Relaxed structures from a DFT study of TaCl5 adsorbed on Si(110), with one H on each top Si atom

They can include metastable forms and reference structures, such as a clean host or a free molecule. Learned potentials proposed many of the starting structures, and made any amorphous part.

A slab (Cl5H24Si60Ta), relaxed in r2SCAN+rVV10 with the first 24 atoms held:
90
Lattice="11.531 0 0 0 10.8715 0 0 0 31" pbc="T T F"
H 0 0.874 5
H 3.844 0.874 5
H 7.687 0.874 5
H 1.922 3.203 5
H 5.766 3.203 5
H 9.609 3.203 5
H 0 6.309 5
H 3.844 6.309 5
H 7.687 6.309 5
H 1.922 8.639 5
H 5.766 8.639 5
H 9.609 8.639 5
Si 0 0 6.214
Si 3.844 0 6.214
Si 7.687 0 6.214
Si 1.922 4.077 6.214
Si 5.766 4.077 6.214
Si 9.609 4.077 6.214
Si 0 5.436 6.214
Si 3.844 5.436 6.214
Si 7.687 5.436 6.214
Si 1.922 9.513 6.214
Si 5.766 9.513 6.214
Si 9.609 9.513 6.214
Si 0.003 1.359 8.129
Si 3.844 1.358 8.131
Si 7.684 1.359 8.129
Si 1.925 2.719 8.13
Si 5.763 2.719 8.13
Si 9.609 2.713 8.125
Si 0.002 6.798 8.123
Si 3.844 6.792 8.139
Si 7.686 6.798 8.123
Si 1.925 8.154 8.128
Si 5.762 8.154 8.128
Si 9.609 8.155 8.128
Si 0.006 -0.001 10.047
Si 7.681 -0.001 10.047
Si 9.609 4.075 10.038
Si 0.001 5.432 10.033
Si 7.687 5.432 10.033
Si 1.929 9.512 10.047
Si 5.759 9.512 10.047
Si 9.609 9.521 10.043
Si 3.844 0.008 10.058
Si 1.924 4.075 10.053
Si 5.763 4.075 10.053
Si 3.844 5.436 10.071
Si 7.691 6.797 11.939
Si 11.527 6.797 11.939
Si 0.003 1.358 11.967
Si 3.844 1.356 11.993
Si 7.684 1.358 11.967
Si 1.922 2.724 11.979
Si 5.765 2.724 11.979
Si 9.609 2.708 11.951
Si 3.844 6.797 12.007
Si 1.918 8.154 11.967
Si 5.769 8.154 11.968
Si 9.609 8.159 11.957
Si 7.712 5.442 13.847
Si 11.506 5.442 13.847
Si 1.89 4.089 13.902
Si 5.797 4.089 13.902
Si 9.609 4.075 13.852
Si 3.844 5.389 13.915
Si 1.908 9.513 13.881
Si 5.779 9.513 13.881
Si 9.609 9.517 13.875
Si 3.844 10.842 13.902
Si 7.692 10.865 13.878
Si 11.527 10.864 13.878
H 7.778 6.351 15.025
H 11.441 6.351 15.025
H 3.844 0.844 15.116
H 7.694 0.865 15.091
H 11.524 0.865 15.091
H 1.851 3.196 15.096
H 5.837 3.196 15.096
H 9.609 3.217 15.076
H 1.873 8.614 15.073
H 5.815 8.614 15.074
H 9.609 8.644 15.088
H 3.844 6.245 15.186
Cl 1.578 6.147 17.229
Cl 6.109 6.147 17.229
Cl 3.843 8.43 17.245
Cl 3.844 3.877 17.283
Ta 3.844 6.158 17.674
Cl 3.844 6.178 19.912

A slab (Cl5H24Si60Ta), relaxed in r2SCAN+rVV10 with the first 24 atoms held:
90
Lattice="11.531 0 0 0 10.8715 0 0 0 31" pbc="T T F"
H 0 0.874 5
H 3.844 0.874 5
H 7.687 0.874 5
H 1.922 3.203 5
H 5.766 3.203 5
H 9.609 3.203 5
H 0 6.309 5
H 3.844 6.309 5
H 7.687 6.309 5
H 1.922 8.639 5
H 5.766 8.639 5
H 9.609 8.639 5
Si 0 0 6.214
Si 3.844 0 6.214
Si 7.687 0 6.214
Si 1.922 4.077 6.214
Si 5.766 4.077 6.214
Si 9.609 4.077 6.214
Si 0 5.436 6.214
Si 3.844 5.436 6.214
Si 7.687 5.436 6.214
Si 1.922 9.513 6.214
Si 5.766 9.513 6.214
Si 9.609 9.513 6.214
Si 0 1.364 8.125
Si 3.847 1.358 8.13
Si 7.684 1.358 8.13
Si 1.925 2.718 8.128
Si 5.766 2.719 8.131
Si 9.606 2.718 8.128
Si 0 6.794 8.128
Si 3.847 6.795 8.128
Si 7.684 6.795 8.129
Si 1.923 8.151 8.123
Si 5.766 8.158 8.139
Si 9.608 8.151 8.123
Si 0 0.002 10.038
Si 1.928 4.078 10.047
Si 9.603 4.078 10.047
Si 0 5.428 10.043
Si 3.851 5.438 10.048
Si 7.681 5.437 10.048
Si 1.923 9.517 10.033
Si 9.609 9.517 10.033
Si 3.846 0.002 10.052
Si 7.685 0.002 10.052
Si 5.766 4.069 10.058
Si 5.766 9.512 10.072
Si 1.918 8.151 11.939
Si 9.614 8.151 11.939
Si 0 1.369 11.951
Si 3.844 1.353 11.978
Si 7.688 1.353 11.978
Si 1.925 2.72 11.966
Si 5.766 2.721 11.993
Si 9.607 2.72 11.966
Si 0 6.789 11.957
Si 3.841 6.795 11.968
Si 7.691 6.795 11.968
Si 5.766 8.153 12.01
Si 1.897 9.506 13.846
Si 9.634 9.506 13.846
Si 0 0.002 13.85
Si 1.918 4.084 13.877
Si 5.766 4.106 13.902
Si 9.614 4.084 13.877
Si 0 5.431 13.875
Si 3.83 5.436 13.881
Si 7.701 5.436 13.881
Si 5.766 9.563 13.919
Si 3.81 10.861 13.901
Si 7.721 10.861 13.901
H 1.83 8.597 15.024
H 9.701 8.597 15.024
H 0 0.859 15.075
H 3.768 0.883 15.095
H 7.764 0.883 15.095
H 1.916 3.211 15.09
H 5.766 3.232 15.116
H 9.616 3.211 15.09
H 0 6.303 15.088
H 3.795 6.334 15.074
H 7.736 6.334 15.074
H 5.766 8.712 15.194
Cl 3.5 8.84 17.227
Cl 8.031 8.839 17.227
Cl 5.766 0.238 17.273
Cl 5.765 6.556 17.253
Ta 5.766 8.829 17.672
Cl 5.766 8.822 19.91

A slab (Cl5H24Si60Ta), relaxed in r2SCAN+rVV10 with the first 24 atoms held:
90
Lattice="11.531 0 0 0 10.8715 0 0 0 31" pbc="T T F"
H 0 0.874 5
H 3.844 0.874 5
H 7.687 0.874 5
H 1.922 3.203 5
H 5.766 3.203 5
H 9.609 3.203 5
H 0 6.309 5
H 3.844 6.309 5
H 7.687 6.309 5
H 1.922 8.639 5
H 5.766 8.639 5
H 9.609 8.639 5
Si 0 0 6.214
Si 3.844 0 6.214
Si 7.687 0 6.214
Si 1.922 4.077 6.214
Si 5.766 4.077 6.214
Si 9.609 4.077 6.214
Si 0 5.436 6.214
Si 3.844 5.436 6.214
Si 7.687 5.436 6.214
Si 1.922 9.513 6.214
Si 5.766 9.513 6.214
Si 9.609 9.513 6.214
Si 3.844 1.364 8.124
Si 7.691 1.358 8.13
Si 11.528 1.358 8.129
Si 1.918 2.718 8.128
Si 5.769 2.718 8.128
Si 9.609 2.719 8.131
Si 3.844 6.794 8.128
Si 7.691 6.795 8.128
Si 11.528 6.795 8.128
Si 1.921 8.152 8.123
Si 5.767 8.152 8.123
Si 9.609 8.157 8.139
Si 3.844 0.003 10.038
Si 1.915 4.078 10.046
Si 5.772 4.078 10.047
Si 3.844 5.428 10.043
Si 7.694 5.438 10.048
Si 11.524 5.438 10.047
Si 1.921 9.517 10.032
Si 5.766 9.517 10.032
Si 7.69 0.002 10.052
Si 11.529 0.002 10.052
Si 9.609 4.069 10.058
Si 9.609 9.513 10.072
Si 1.926 8.152 11.938
Si 5.761 8.152 11.938
Si 0 1.354 11.977
Si 3.844 1.37 11.95
Si 7.688 1.354 11.977
Si 1.919 2.72 11.966
Si 5.768 2.72 11.966
Si 9.609 2.722 11.993
Si 0.003 6.796 11.968
Si 3.844 6.789 11.956
Si 7.684 6.796 11.968
Si 9.609 8.154 12.01
Si 1.947 9.506 13.846
Si 5.74 9.507 13.846
Si 3.844 0.003 13.85
Si 1.926 4.084 13.877
Si 5.761 4.084 13.877
Si 9.609 4.107 13.903
Si 0.014 5.436 13.881
Si 3.844 5.431 13.874
Si 7.673 5.436 13.881
Si 9.609 9.565 13.917
Si 0.034 10.862 13.901
Si 7.653 10.863 13.901
H 2.015 8.597 15.023
H 5.673 8.597 15.023
H 0.078 0.886 15.093
H 3.844 0.86 15.075
H 7.609 0.887 15.093
H 1.929 3.211 15.09
H 5.758 3.211 15.09
H 9.609 3.233 15.116
H 0.051 6.335 15.074
H 3.844 6.303 15.088
H 7.636 6.335 15.074
H 9.609 8.716 15.194
Cl 9.61 6.552 17.242
Cl 0.345 8.836 17.228
Cl 7.341 8.835 17.23
Cl 9.608 0.233 17.263
Ta 9.609 8.825 17.666
Cl 9.61 8.81 19.903
